Relaxed point defects in BaZnS2 (Pnma)

Each is one defect in a periodic cell, named by the atoms that it adds and removes. Nearby atoms may have rearranged, and its site needn't be the most stable one. Unless it was free, the lattice is the bulk crystal's, which may come from another functional.

One S vacancy (Ba16S31Zn16, charge +2), relaxed in r2SCAN:
63
Lattice="7.0812 -8.0808 0 7.0812 8.0808 0 0 0 13.9035" pbc="T T T"
S 9.031 -5.079 0.736
S 1.95 -0.98 0.736
S 8.832 -1.013 0.761
S 8.831 3.034 0.763
Ba 5.34 -1.069 1.623
Zn 1.308 1.011 1.604
Ba 5.335 3.089 1.623
Ba 5.11 -5.013 1.781
Ba 12.19 -1.042 1.781
Zn 8.795 1.012 1.947
Zn 8.803 -3.047 1.951
Zn 8.802 5.071 1.95
S 7.005 -3.048 3.423
S 6.886 1.009 3.417
S 7.004 5.068 3.422
S 7.121 -7.071 3.46
S 10.546 -3.195 3.52
S 3.465 -2.865 3.52
S 10.538 1.011 3.523
Zn 5.264 -3.021 4.994
Zn 12.343 1.01 5.012
Zn 5.265 5.042 4.993
Ba 8.815 -1.056 5.174
Ba 8.815 3.075 5.175
Ba 8.637 -4.996 5.309
Ba 1.559 -1.063 5.307
Zn 5.682 1.01 5.318
S 5.311 -5.048 6.191
S 5.165 -0.993 6.228
S 12.393 -1.014 6.193
S 5.165 3.014 6.227
S 8.707 1.011 7.624
S 8.763 -3.012 7.689
S 1.689 1.01 7.684
S 8.76 5.033 7.688
Ba 5.471 -3.04 8.728
Ba 12.557 1.015 8.724
Ba 5.468 5.056 8.728
Ba 5.446 1.014 8.797
Zn 8.892 -5.044 8.9
Zn 1.811 -1.017 8.899
Zn 8.887 -0.982 8.891
Zn 8.887 3.004 8.891
S 3.644 -1.045 10.329
S 10.719 -0.988 10.331
S 10.718 3.011 10.332
S 3.644 3.067 10.328
S 7.186 -5.052 10.52
S 7.185 -1.017 10.522
S 7.185 3.038 10.522
S 7.185 7.073 10.519
Zn 5.357 -1.022 11.949
Zn 5.356 3.04 11.948
Zn 5.36 -5.078 11.956
Zn 12.44 -0.984 11.957
Ba 9.005 -3.026 12.122
Ba 1.982 1.013 12.052
Ba 8.991 1.012 12.133
Ba 9.005 5.041 12.122
S 5.256 -3.056 13.158
S 5.282 1.01 13.151
S 12.386 1.01 13.229
S 5.257 5.075 13.159

One S vacancy (Ba16S31Zn16, charge -2), relaxed in r2SCAN:
63
Lattice="7.0812 -8.0808 0 7.0812 8.0808 0 0 0 13.9035" pbc="T T T"
S 8.909 -5.048 0.675
S 1.873 -1.014 0.687
S 8.967 -1.013 0.685
S 9.011 3.034 0.651
Ba 5.1 -5.049 1.771
Ba 5.085 -0.999 1.849
Ba 5.076 3.036 1.826
Ba 12.171 -1.026 1.853
Zn 8.772 1.028 1.908
Zn 8.758 5.03 1.916
Zn 8.846 -3.039 1.96
Zn 1.762 1.022 1.957
S 6.94 -7.05 3.323
S 6.938 -3.049 3.322
S 6.95 1.025 3.287
S 6.944 5.036 3.308
S 3.392 -3.066 3.595
S 10.494 -3.03 3.605
S 3.415 1.013 3.597
S 10.477 1.039 3.6
Ba 8.662 -5.049 5.142
Zn 5.239 -3.065 5.052
Ba 1.514 -1.018 5.147
Ba 8.584 -1.005 5.147
Zn 12.33 1.036 5.056
Ba 8.523 3.027 5.14
Zn 5.289 1.441 5.384
Zn 5.269 4.618 5.415
S 5.444 -5.053 6.225
S 5.425 -1.147 6.235
S 12.517 -0.875 6.248
S 8.851 -3.034 7.68
S 1.775 1.019 7.678
S 8.793 1.023 7.678
S 8.788 5.043 7.679
Ba 5.478 0.982 8.61
Ba 5.48 5.098 8.638
Ba 5.509 -3.046 8.679
Ba 12.589 1.033 8.683
Zn 8.9 -5.048 8.893
Zn 1.826 -1.011 8.874
Zn 8.907 -1.004 8.873
Zn 8.906 3.033 8.89
S 3.669 -1.01 10.307
S 10.745 -0.998 10.314
S 3.684 3.032 10.289
S 10.74 3.032 10.324
S 7.217 -5.051 10.545
S 7.196 -1.009 10.507
S 7.178 3.032 10.493
S 7.202 7.081 10.516
Zn 5.361 -5.051 11.964
Zn 5.363 -1.003 11.958
Zn 12.444 -1.013 11.961
Zn 5.361 3.03 11.956
Ba 9.048 -3.036 12.135
Ba 1.978 1.02 12.138
Ba 9.024 1.018 12.122
Ba 9.034 5.047 12.118
S 5.265 -3.021 13.165
S 5.265 1.012 13.175
S 12.34 1.001 13.168
S 5.259 5.049 13.173

One S vacancy (Ba16S31Zn16, charge +1, atomic moments summing to 0.3 μB), relaxed in r2SCAN:
63
Lattice="7.0812 -8.0808 0 7.0812 8.0808 0 0 0 13.9035" pbc="T T T"
S 8.86 -1.011 0.741
S 8.861 3.035 0.739
S 9.053 -5.073 0.757
S 1.972 -0.987 0.757
Ba 5.261 -1.049 1.709
Zn 1.499 1.01 1.745
Ba 5.257 3.071 1.71
Ba 5.123 -5.045 1.788
Ba 12.203 -1.013 1.787
Zn 8.765 1.014 1.945
Zn 8.808 -3.029 1.952
Zn 8.807 5.05 1.952
S 6.995 -3.077 3.402
S 6.902 1.011 3.41
S 6.995 5.098 3.402
S 7.108 -7.07 3.452
S 10.531 -3.071 3.55
S 3.45 -2.99 3.55
S 10.511 1.011 3.559
Zn 5.095 1.01 4.941
Zn 5.263 -3.044 5.011
Zn 12.341 1.01 5.021
Zn 5.264 5.064 5.011
Ba 8.661 -1.018 5.188
Ba 8.661 3.038 5.188
Ba 8.749 -5.028 5.257
Ba 1.669 -1.031 5.255
S 5.395 -5.06 6.213
S 5.238 -1.002 6.181
S 12.476 -1.001 6.213
S 5.239 3.022 6.181
S 8.772 -3.019 7.685
S 1.719 1.01 7.693
S 8.771 1.012 7.667
S 8.77 5.04 7.685
Ba 5.477 -3.032 8.711
Ba 5.475 1.012 8.7
Ba 12.568 1.011 8.726
Ba 5.473 5.053 8.712
Zn 8.897 -5.043 8.901
Zn 1.816 -1.017 8.902
Zn 8.897 -0.998 8.9
Zn 8.897 3.02 8.9
S 3.659 -1.023 10.323
S 10.731 -1.004 10.336
S 3.657 3.045 10.324
S 10.731 3.026 10.337
S 7.195 -5.049 10.533
S 7.186 -1.016 10.521
S 7.187 3.035 10.523
S 7.194 7.07 10.531
Zn 5.36 -5.065 11.964
Zn 5.36 -1.015 11.958
Zn 12.441 -0.996 11.963
Zn 5.359 3.036 11.958
Ba 9.021 -3.026 12.132
Ba 1.983 1.008 12.085
Ba 9 1.008 12.132
Ba 9.022 5.047 12.13
S 5.26 -3.045 13.18
S 5.273 1.011 13.174
S 12.358 1.01 13.211
S 5.264 5.066 13.18

One S vacancy (Ba16S31Zn16, charge -1, atomic moments summing to 0.5 μB), relaxed in r2SCAN:
63
Lattice="7.0812 -8.0808 0 7.0812 8.0808 0 0 0 13.9035" pbc="T T T"
S 8.917 -5.049 0.696
S 1.848 -1.013 0.732
S 8.935 -1.006 0.735
S 8.959 3.033 0.688
Ba 5.122 -5.049 1.767
Ba 5.122 -0.984 1.829
Ba 12.205 -1.03 1.835
Ba 5.108 3.031 1.777
Zn 8.766 1.037 1.945
Zn 8.76 5.028 1.945
Zn 8.839 -3.049 1.965
Zn 1.751 1.028 1.961
S 6.953 -7.059 3.349
S 6.954 -3.034 3.349
S 6.952 1.047 3.375
S 6.95 5.015 3.378
S 10.517 -3.052 3.614
S 3.425 -3.03 3.574
S 3.432 1.028 3.608
S 10.509 1.015 3.576
Zn 5.254 -3.012 5.05
Zn 12.337 0.99 5.056
Ba 8.705 3.032 5.147
Ba 8.625 -5.051 5.155
Ba 1.546 -1.009 5.167
Ba 8.639 -1.008 5.167
Zn 5.262 1.451 5.221
Zn 5.263 4.536 5.226
S 5.377 -5.049 6.215
S 5.406 -1.044 6.22
S 12.486 -0.981 6.221
S 8.83 -3.035 7.674
S 1.752 1.021 7.674
S 8.762 1.027 7.671
S 8.766 5.041 7.671
Ba 5.477 0.978 8.637
Ba 5.478 5.099 8.642
Ba 5.502 -3.021 8.68
Ba 12.584 1.007 8.677
Zn 8.895 -5.048 8.895
Zn 1.82 -1.01 8.877
Zn 8.901 -1.002 8.876
Zn 8.905 3.034 8.893
S 3.663 -1.004 10.303
S 10.742 -1.005 10.305
S 3.676 3.034 10.29
S 10.741 3.033 10.32
S 7.207 -5.048 10.538
S 7.193 -0.998 10.511
S 7.18 3.034 10.501
S 7.195 7.07 10.513
Zn 5.36 -5.05 11.965
Zn 5.358 -1.008 11.957
Zn 12.44 -1.008 11.958
Zn 5.358 3.033 11.954
Ba 9.035 -3.015 12.139
Ba 1.958 1 12.14
Ba 9.031 1.004 12.132
Ba 9.034 5.064 12.13
S 5.253 -3.02 13.171
S 5.25 1.012 13.17
S 12.333 1.003 13.172
S 5.248 5.053 13.171

One Ba vacancy (Ba15S32Zn16, charge -2), loosely relaxed in r2SCAN:
63
Lattice="7.0812 -8.0808 0 7.0812 8.0808 0 0 0 13.9035" pbc="T T T"
S 8.922 -5.049 0.68
S 1.818 -0.986 0.723
S 8.898 -1.032 0.722
S 8.898 3.031 0.729
Ba 5.106 -5.043 1.797
Ba 5.142 -1.003 1.777
Ba 12.226 -1.029 1.777
Ba 5.187 3.041 1.799
Zn 8.809 0.986 1.949
Zn 8.81 5.076 1.948
Zn 8.81 -3.127 2.018
Zn 1.729 1.108 2.016
S 6.909 -7.075 3.305
S 6.908 -3.022 3.304
S 7.005 0.991 3.409
S 7.006 5.071 3.408
S 10.581 -3.043 3.507
S 3.501 1.025 3.505
S 3.422 -2.981 3.577
S 10.504 0.963 3.578
Zn 5.308 -3.085 5.004
Zn 5.252 1.034 5.016
Zn 12.391 1.065 5.006
Zn 5.253 5.027 5.016
Ba 8.696 -1.219 5.155
Ba 1.612 -0.81 5.158
Ba 8.747 3.037 5.192
S 5.371 -1.021 6.22
S 12.448 -1 6.22
S 5.549 3.03 6.241
S 5.081 -5.05 6.258
S 8.767 -3.021 7.716
S 1.684 1.001 7.717
S 8.762 0.984 7.673
S 8.761 5.077 7.674
Ba 5.522 -3.047 8.686
Ba 5.488 1.011 8.692
Ba 12.603 1.027 8.688
Ba 5.487 5.053 8.691
Zn 8.901 -5.05 8.822
Zn 8.902 3.032 8.842
Zn 1.815 -0.992 8.88
Zn 8.897 -1.029 8.879
S 3.665 -1.03 10.321
S 10.745 -0.989 10.323
S 3.658 3.031 10.317
S 10.734 3.033 10.304
S 7.202 -5.049 10.547
S 7.205 3.031 10.523
S 7.198 -1 10.552
S 7.198 7.058 10.552
Zn 5.355 -5.051 11.954
Zn 5.355 -1.013 11.962
Zn 12.438 -1.006 11.962
Zn 5.36 3.03 11.955
Ba 9.043 -3.039 12.139
Ba 1.962 1.016 12.138
Ba 9.034 1.02 12.149
Ba 9.034 5.044 12.151
S 5.214 -3.035 13.17
S 5.252 1.015 13.17
S 12.297 1.015 13.173
S 5.252 5.044 13.167

One Ba vacancy (Ba15S32Zn16, charge -1, atomic moments summing to 0.7 μB), loosely relaxed in r2SCAN:
63
Lattice="7.0812 -8.0808 0 7.0812 8.0808 0 0 0 13.9035" pbc="T T T"
S 8.915 -5.052 0.681
S 1.799 -0.979 0.739
S 8.879 -1.04 0.741
S 8.869 3.031 0.733
Ba 5.114 -5.046 1.764
Ba 5.182 -0.994 1.752
Ba 12.261 -1.025 1.751
Ba 5.237 3.029 1.78
Zn 8.803 0.984 1.935
Zn 8.804 5.078 1.935
Zn 8.811 -3.126 2
Zn 1.73 1.105 2.001
S 6.923 -7.051 3.335
S 6.924 -3.048 3.334
S 7.022 0.979 3.438
S 7.022 5.084 3.437
S 3.433 -2.976 3.547
S 10.597 -3.048 3.486
S 3.517 1.031 3.488
S 10.515 0.957 3.546
Zn 5.308 -3.071 5.015
Zn 5.252 1.048 5.036
Zn 12.389 1.055 5.016
Zn 5.251 5.013 5.032
Ba 8.716 -1.212 5.194
Ba 1.639 -0.806 5.191
Ba 8.757 3.026 5.211
S 5.051 -5.048 6.232
S 5.354 -1.009 6.213
S 12.437 -1.01 6.209
S 5.542 3.031 6.251
S 8.763 -3.022 7.716
S 1.681 1 7.717
S 8.767 0.985 7.678
S 8.767 5.078 7.676
Ba 5.513 -3.032 8.699
Ba 5.481 1.016 8.695
Ba 12.591 1.017 8.696
Ba 5.476 5.043 8.696
Zn 8.895 -5.051 8.821
Zn 1.817 -0.989 8.886
Zn 8.898 -1.031 8.881
Zn 8.896 3.033 8.851
S 3.661 -1.027 10.331
S 10.741 -0.99 10.329
S 3.648 3.029 10.321
S 10.724 3.031 10.312
S 7.192 -5.052 10.544
S 7.195 -0.999 10.544
S 7.195 3.03 10.518
S 7.191 7.06 10.544
Zn 5.354 3.031 11.95
Zn 5.35 -5.048 11.952
Zn 5.361 -1.017 11.959
Zn 12.437 -1.004 11.959
Ba 9.035 -3.015 12.127
Ba 1.953 0.999 12.127
Ba 9.017 0.999 12.139
Ba 9.019 5.059 12.137
S 5.212 -3.036 13.176
S 5.252 1.014 13.163
S 12.299 1.018 13.173
S 5.255 5.047 13.166

One Zn vacancy (Ba16S32Zn15, charge -2), loosely relaxed in r2SCAN:
63
Lattice="7.0812 -8.0808 0 7.0812 8.0808 0 0 0 13.9035" pbc="T T T"
S 8.884 -5.025 0.692
S 1.804 -1.034 0.697
S 8.985 -1.013 0.69
S 8.986 3.035 0.683
Ba 5.108 -5.073 1.779
Ba 12.188 -0.989 1.777
Zn 8.804 -3.017 1.931
Ba 5.102 -0.985 1.888
Zn 8.74 1.014 1.949
Ba 5.1 3.008 1.89
Zn 8.804 5.036 1.929
Zn 1.788 1.014 1.982
S 6.957 -3.097 3.348
S 6.944 1.01 3.292
S 6.959 5.12 3.347
S 6.961 -7.071 3.356
S 3.427 1.009 3.538
S 3.405 -3.124 3.602
S 10.487 -2.938 3.603
S 10.479 1.008 3.633
Zn 12.353 1.01 5.008
Zn 5.257 -3.119 5.075
Zn 5.259 5.137 5.074
Ba 8.812 -5.075 5.167
Ba 1.731 -0.985 5.169
Ba 8.451 -0.973 5.154
Ba 8.45 2.987 5.152
S 5.343 -1.193 6.247
S 5.345 3.208 6.246
S 5.478 -5.115 6.262
S 12.56 -0.948 6.258
S 8.801 -3.02 7.686
S 1.751 1.01 7.704
S 8.775 1.01 7.677
S 8.803 5.038 7.685
Ba 5.41 1.007 8.448
Ba 5.496 -3.036 8.721
Ba 12.597 0.997 8.719
Ba 5.494 5.072 8.725
Zn 8.91 -5.031 8.892
Zn 1.828 -1.031 8.892
Zn 8.894 -1.004 8.894
Zn 8.894 3.023 8.893
S 3.662 -0.999 10.323
S 10.737 -0.981 10.329
S 3.663 3.017 10.326
S 10.738 3 10.329
S 7.18 -0.99 10.509
S 7.182 3.008 10.511
S 7.215 -5.079 10.552
S 7.217 7.096 10.553
Zn 5.361 -5.037 11.967
Zn 5.363 -0.99 11.965
Zn 12.442 -1.026 11.966
Zn 5.365 3.008 11.967
Ba 9.037 -3.014 12.121
Ba 8.996 0.999 12.134
Ba 9.034 5.047 12.121
Ba 1.99 1.005 12.173
S 5.251 -3.02 13.179
S 5.26 1.008 13.208
S 12.319 1.008 13.159
S 5.253 5.037 13.18

One Zn vacancy (Ba16S32Zn15, charge -1, atomic moments summing to 0.7 μB), loosely relaxed in r2SCAN:
63
Lattice="7.0812 -8.0808 0 7.0812 8.0808 0 0 0 13.9035" pbc="T T T"
S 8.887 -5.03 0.705
S 1.808 -1.027 0.704
S 8.95 -1.013 0.698
S 8.951 3.036 0.699
Ba 5.128 -5.053 1.757
Ba 12.208 -1.01 1.757
Zn 8.807 -3.018 1.937
Ba 5.119 -1.032 1.855
Zn 1.793 1.015 1.938
Zn 8.724 1.013 1.917
Ba 5.118 3.054 1.856
Zn 8.807 5.042 1.936
S 6.948 1.012 3.329
S 7.001 -7.071 3.378
S 6.97 -3.102 3.362
S 6.971 5.122 3.362
S 3.436 1.011 3.53
S 3.42 -3.124 3.59
S 10.502 -2.94 3.59
S 10.477 1.01 3.594
Zn 12.349 1.009 5.011
Zn 5.26 -3.118 5.075
Zn 5.262 5.136 5.075
Ba 8.834 -5.042 5.207
Ba 1.752 -1.017 5.206
Ba 8.47 -1.011 5.195
Ba 8.469 3.024 5.196
S 5.461 -5.121 6.243
S 5.327 -1.181 6.229
S 12.543 -0.942 6.243
S 5.33 3.198 6.226
S 8.8 -3.021 7.7
S 1.756 1.009 7.7
S 8.769 1.009 7.674
S 8.8 5.039 7.699
Ba 5.403 1.017 8.462
Ba 5.486 -3.054 8.724
Ba 12.593 1.013 8.738
Ba 5.483 5.06 8.725
Zn 8.906 -5.038 8.901
Zn 1.824 -1.025 8.899
Zn 8.894 -0.999 8.899
Zn 8.894 3.018 8.899
S 3.66 -1 10.326
S 10.732 -0.984 10.335
S 3.661 3.019 10.328
S 10.733 3.002 10.335
S 7.171 -0.987 10.502
S 7.173 3.005 10.504
S 7.212 -5.073 10.551
S 7.213 7.089 10.551
Zn 5.36 -5.041 11.963
Zn 5.362 -0.989 11.965
Zn 12.441 -1.022 11.964
Zn 5.364 3.007 11.965
Ba 9.026 -3.023 12.107
Ba 1.982 1.018 12.145
Ba 8.988 1.012 12.118
Ba 9.026 5.031 12.108
S 5.249 -3.023 13.177
S 5.26 1.009 13.216
S 12.321 1.009 13.166
S 5.25 5.04 13.178

One interstitial S atom (Ba16S33Zn16, charge -2), loosely relaxed in r2SCAN:
65
Lattice="7.0812 -8.0808 0 7.0812 8.0808 0 0 0 13.9035" pbc="T T T"
S 8.943 -4.933 0.737
S 1.8 -0.986 0.838
S 8.999 2.997 0.808
S 7.835 -0.876 0.975
Zn 9.322 -2.604 1.492
Ba 5.324 -5.033 1.808
Ba 12.736 -1.004 1.79
Ba 5.268 3.022 1.81
Ba 5.032 -1.008 1.931
Zn 8.712 0.988 2.011
Zn 1.766 1.15 1.96
Zn 8.843 5.004 2.008
S 10.578 -2.966 3.436
S 10.616 0.901 3.411
S 7.095 -6.997 3.576
S 3.468 -3.075 3.597
S 7.003 -3.043 3.609
S 3.458 1.069 3.58
S 7.1 4.968 3.6
S 7.006 1.132 3.682
Zn 12.315 0.993 5.03
Zn 5.226 5.083 5.01
Zn 5.32 -3.059 5.088
Ba 8.757 -1.01 5.143
Zn 5.226 1.061 5.139
Ba 8.821 -4.985 5.211
Ba 1.733 -0.998 5.282
Ba 8.931 2.981 5.262
S 5.152 -5.098 6.305
S 5.139 -0.991 6.307
S 12.435 -1.015 6.251
S 5.095 3.1 6.301
S 8.808 -3.012 7.672
S 1.758 1.021 7.739
S 8.867 0.979 7.659
S 8.846 5.028 7.747
Ba 5.141 -3.029 8.751
Ba 12.33 0.95 8.769
Ba 5.123 1.03 8.756
Ba 5.291 5.068 8.788
Zn 8.852 -5.006 8.909
Zn 8.814 -1.009 8.905
Zn 8.839 2.954 8.922
Zn 1.646 -1.013 8.972
S 7.002 -5.038 10.317
S 6.953 -0.958 10.368
S 10.589 -1.032 10.377
S 7.045 2.924 10.36
S 3.463 -0.989 10.477
S 10.583 2.924 10.524
S 6.997 7.053 10.515
S 3.485 3.132 10.558
Zn 5.338 -5.066 12.015
Zn 5.258 -1.002 12.021
Zn 5.364 2.962 12.026
Ba 8.565 -2.968 12.108
Zn 12.256 -1.218 12.226
Ba 1.71 1.034 12.196
Ba 8.894 5.006 12.17
Ba 8.795 0.874 12.296
S 5.226 -3.025 13.189
S 5.161 0.978 13.227
S 12.811 1.132 13.234
S 6.012 4.783 13.255
S 10.523 -1.316 13.753

One interstitial Ba atom (Ba17S32Zn16, charge +2), loosely relaxed in r2SCAN:
65
Lattice="7.0812 -8.0808 0 7.0812 8.0808 0 0 0 13.9035" pbc="T T T"
S 8.93 -4.975 0.693
S 1.827 -1.009 0.657
S 8.934 2.956 0.693
S 8.936 -1.01 0.822
Ba 5.002 -5.153 1.612
Ba 4.99 -1.011 1.648
Ba 5 3.132 1.61
Ba 12.156 -1.012 1.7
Zn 1.69 1.046 1.811
Zn 8.773 5.016 1.812
Zn 8.807 -3.034 2.004
Zn 8.808 1.016 2.005
S 6.935 -7.08 3.201
S 6.793 -3.214 3.182
S 6.794 1.195 3.182
S 6.934 5.058 3.199
S 3.386 -3.177 3.447
S 3.387 1.153 3.446
S 10.406 -2.849 3.867
S 10.406 0.826 3.867
Ba 7.823 -1.01 4.779
Zn 5.128 -3.175 4.934
Zn 12.524 1.05 4.907
Zn 5.128 1.154 4.934
Zn 5.444 5.012 4.907
Ba 1.89 -1.012 5.041
Ba 8.584 -5.07 5.15
Ba 8.581 3.048 5.151
S 5.067 -1.011 6.075
S 5.36 -5.104 6.22
S 13.219 -1.012 6.171
S 5.359 3.083 6.219
Ba 10.457 -1.011 6.571
S 8.415 -2.988 7.619
S 8.415 0.968 7.619
S 8.93 5.009 7.65
S 1.847 1.051 7.65
Ba 5.314 -3.027 8.692
Ba 5.315 1.008 8.692
Zn 8.895 -4.976 8.842
Zn 1.822 -1.011 8.823
Ba 12.908 1.119 8.772
Zn 8.896 2.954 8.842
Ba 5.827 4.942 8.773
Zn 8.56 -1.012 9.011
S 10.758 -1.009 9.891
S 10.743 2.914 10.227
S 3.662 3.148 10.227
S 3.59 -1.01 10.329
S 7.247 7.07 10.525
S 7.24 -4.933 10.552
S 7.24 2.911 10.552
S 7.108 -1.011 10.687
Zn 12.354 -1.012 11.756
Zn 5.34 -5.052 11.889
Zn 5.341 3.023 11.889
Zn 5.214 -1.017 12.002
Ba 9.088 -2.993 12.132
Ba 9.087 0.972 12.132
Ba 1.954 1.061 12.105
Ba 9.034 4.997 12.106
S 12.287 0.956 13.029
S 5.208 5.1 13.028
S 5.131 -3.07 13.142
S 5.133 1.042 13.141

One interstitial Ba atom (Ba17S32Zn16, charge +1, atomic moments summing to 0.4 μB), relaxed in r2SCAN:
65
Lattice="7.0812 -8.0808 0 7.0812 8.0808 0 0 0 13.9035" pbc="T T T"
S 8.926 -4.976 0.69
S 1.834 -1.007 0.654
S 8.924 2.964 0.688
S 8.924 -1.004 0.802
Ba 4.991 -5.148 1.626
Ba 4.995 3.128 1.624
Ba 4.998 -1.009 1.664
Ba 12.128 -1.012 1.705
Zn 1.686 1.047 1.815
Zn 8.771 5.021 1.816
Zn 8.805 -3.025 2.004
Zn 8.805 1.014 2.005
S 6.923 -7.09 3.2
S 6.789 -3.198 3.176
S 6.789 1.182 3.18
S 6.923 5.072 3.202
S 3.381 -3.182 3.455
S 3.383 1.153 3.452
S 10.402 -2.846 3.862
S 10.404 0.83 3.865
Ba 7.804 -1.006 4.828
Zn 12.53 1.043 4.934
Zn 5.443 5.023 4.934
Zn 5.13 -3.17 4.952
Zn 5.128 1.149 4.956
Ba 8.568 -5.063 5.146
Ba 1.898 -1.013 5.052
Ba 8.554 3.044 5.149
S 5.043 -1.01 6.07
S 5.358 -5.107 6.218
S 13.257 -1.008 6.177
S 5.34 3.092 6.216
Ba 10.498 -1.005 6.556
S 8.439 -2.994 7.621
S 8.429 0.958 7.621
S 1.855 1.049 7.654
S 8.934 5.002 7.652
Ba 5.313 -3.028 8.663
Ba 5.315 1.011 8.665
Zn 8.902 -4.981 8.841
Zn 1.826 -1.015 8.822
Ba 12.896 1.112 8.754
Zn 8.898 2.948 8.837
Ba 5.815 4.953 8.753
Zn 8.575 -1.028 8.997
S 10.757 -1.005 9.912
S 10.744 2.922 10.229
S 3.666 3.145 10.229
S 3.599 -1.007 10.326
S 7.239 -4.939 10.544
S 7.238 2.916 10.544
S 7.247 7.07 10.521
S 7.114 -1.014 10.668
Zn 12.356 -1.012 11.758
Zn 5.345 -5.052 11.886
Zn 5.346 3.023 11.887
Zn 5.229 -1.022 11.998
Ba 9.087 -3.001 12.127
Ba 9.083 0.97 12.123
Ba 1.962 1.054 12.101
Ba 9.04 4.998 12.097
S 12.29 0.96 13.032
S 5.209 5.099 13.031
S 5.139 -3.072 13.141
S 5.143 1.04 13.137

One interstitial Zn atom (Ba16S32Zn17, charge +2), loosely relaxed in r2SCAN:
65
Lattice="7.0812 -8.0808 0 7.0812 8.0808 0 0 0 13.9035" pbc="T T T"
S 8.77 -5.086 0.745
S 1.675 -1.166 0.689
S 8.77 -0.975 0.748
S 8.767 3.192 0.695
Zn 7.148 5.04 0.683
Ba 5.211 -5.041 1.802
Ba 5.222 -1.024 1.801
Zn 8.72 -3.03 1.94
Ba 11.915 -0.897 1.853
Ba 4.832 2.915 1.857
Zn 1.582 0.964 1.96
Zn 8.666 1.059 1.962
Zn 9.123 5.071 2.155
S 6.895 5.053 3.139
S 6.876 -7.118 3.393
S 6.968 -3.034 3.438
S 6.877 1.053 3.395
S 10.405 -3.033 3.594
S 3.308 0.842 3.578
S 10.391 1.162 3.584
S 3.454 -3.037 3.806
Zn 5.166 0.971 5.024
Zn 12.254 1.043 5.027
Zn 5.182 5.047 4.956
Zn 5.356 -3.032 5.138
Ba 8.65 -5.098 5.245
Ba 8.65 -0.975 5.246
Ba 1.457 -1.018 5.268
Ba 8.543 3.032 5.264
S 12.38 -1.032 6.161
S 5.298 3.044 6.162
S 5.42 -5.071 6.276
S 5.42 -0.995 6.275
S 8.832 -3.033 7.717
S 1.734 1.001 7.712
S 8.809 1.013 7.706
S 8.727 5.047 7.739
Ba 5.533 -3.031 8.736
Ba 5.492 1.05 8.711
Ba 12.574 0.955 8.712
Ba 5.437 5.056 8.75
Zn 8.908 -5.056 8.919
Zn 1.816 -1.002 8.914
Zn 8.906 -1.009 8.917
Zn 8.894 3.015 8.909
S 3.702 -0.949 10.283
S 10.78 2.966 10.28
S 10.715 -1.061 10.427
S 3.635 3.076 10.43
S 7.176 -5.105 10.528
S 7.177 -0.962 10.529
S 7.197 3.056 10.577
S 7.196 7.038 10.578
Ba 9.227 5.055 11.924
Zn 5.358 -5.067 11.971
Zn 5.361 -1.001 11.972
Zn 12.452 -0.899 11.973
Zn 5.375 2.907 11.976
Ba 1.94 0.993 12.12
Ba 9.024 1.011 12.125
Ba 8.847 -3.031 12.151
S 5.29 -3.035 13.178
S 5.2 0.971 13.25
S 12.281 1.039 13.248
S 5.332 5.043 13.265

One interstitial Zn atom (Ba16S32Zn17, charge +1, atomic moments summing to 0.6 μB), relaxed in r2SCAN:
65
Lattice="7.0812 -8.0808 0 7.0812 8.0808 0 0 0 13.9035" pbc="T T T"
Zn 7.072 5.043 0.389
S 1.908 -1.001 0.738
S 8.983 3.022 0.738
S 8.791 -5.055 0.76
S 8.794 -1.007 0.757
Ba 5.14 -5.04 1.808
Ba 5.143 -1.021 1.809
Ba 11.917 -0.911 1.872
Ba 4.837 2.922 1.873
Zn 8.718 -3.03 1.959
Zn 1.64 0.999 1.968
Zn 8.72 1.02 1.964
Zn 8.983 5.053 2.033
S 6.862 5.049 3.129
S 6.882 -7.109 3.379
S 6.921 -3.033 3.426
S 6.883 1.046 3.376
S 10.41 -3.035 3.644
S 3.396 -3.034 3.722
S 3.321 0.929 3.67
S 10.401 1.086 3.664
Zn 5.236 5.046 4.975
Zn 5.269 -3.034 5.107
Zn 5.202 0.989 5.051
Zn 12.275 1.025 5.052
Ba 8.597 -5.062 5.236
Ba 1.469 -1.036 5.225
Ba 8.599 -0.998 5.237
Ba 8.552 3.043 5.225
S 12.43 -1.036 6.207
S 5.352 3.049 6.207
S 5.383 -5.066 6.281
S 5.384 -1.002 6.281
S 8.787 -3.032 7.715
S 1.685 0.995 7.708
S 8.762 1.021 7.707
S 8.748 5.05 7.728
Ba 5.517 -3.032 8.736
Ba 12.6 0.962 8.72
Ba 5.52 1.059 8.72
Ba 5.473 5.043 8.748
Zn 8.901 -5.058 8.908
Zn 1.811 -1.008 8.92
Zn 8.899 -1.004 8.908
Zn 8.892 3.025 8.917
S 3.7 -0.942 10.29
S 10.782 2.957 10.288
S 10.724 -1.034 10.363
S 3.643 3.05 10.365
S 7.184 -5.102 10.536
S 7.183 -0.966 10.535
S 7.219 3.089 10.628
S 7.217 7.008 10.629
Zn 5.371 -5.081 11.98
Zn 5.371 -0.988 11.981
Zn 12.417 -0.942 11.968
Zn 5.345 2.948 11.968
Ba 9.313 5.044 12.015
Ba 8.877 -3.03 12.152
Ba 1.954 1.011 12.16
Ba 9.032 1.005 12.158
S 5.333 -3.035 13.179
S 5.23 0.999 13.236
S 12.311 1.01 13.235
S 5.007 5.042 13.226
